Relaxed structures from a DFT study of gaseous ReO2F3; name: trifluorodioxorhenium

They can include metastable forms and fragments. An ion may have rearranged or come apart. Learned potentials proposed many of the starting structures.

The neutral form of ReO2F3 (3 F, 2 O and 1 Re atoms, singlet), relaxed in ωB97X-D3(BJ):
6
pbc="F F F"
Re 0.081 0.014 -0.037
O 0.404 1.06 -1.294
O 1.498 -0.735 0.419
F -1.593 -0.272 0.734
F -0.517 -1.375 -1.109
F 0.128 1.309 1.288

The cation of ReO2F3 (3 F, 2 O and 1 Re atoms, charge +1, doublet), relaxed in ωB97X-D3(BJ):
6
pbc="F F F"
Re -0.063 0.058 -0.046
O 0.261 1.085 -1.278
O 1.474 -0.821 0.488
F -1.798 0.099 0.405
F -0.269 -1.492 -0.937
F 0.395 1.071 1.369

The anion of ReO2F3 (3 F, 2 O and 1 Re atoms, charge -1, doublet), relaxed in ωB97X-D3(BJ):
6
pbc="F F F"
Re 0.089 -0.024 -0.014
O 0.878 0.456 -1.445
O 0.915 -0.933 1.164
F -1.742 0.465 0.273
F -0.64 -1.613 -0.85
F 0.5 1.65 0.872
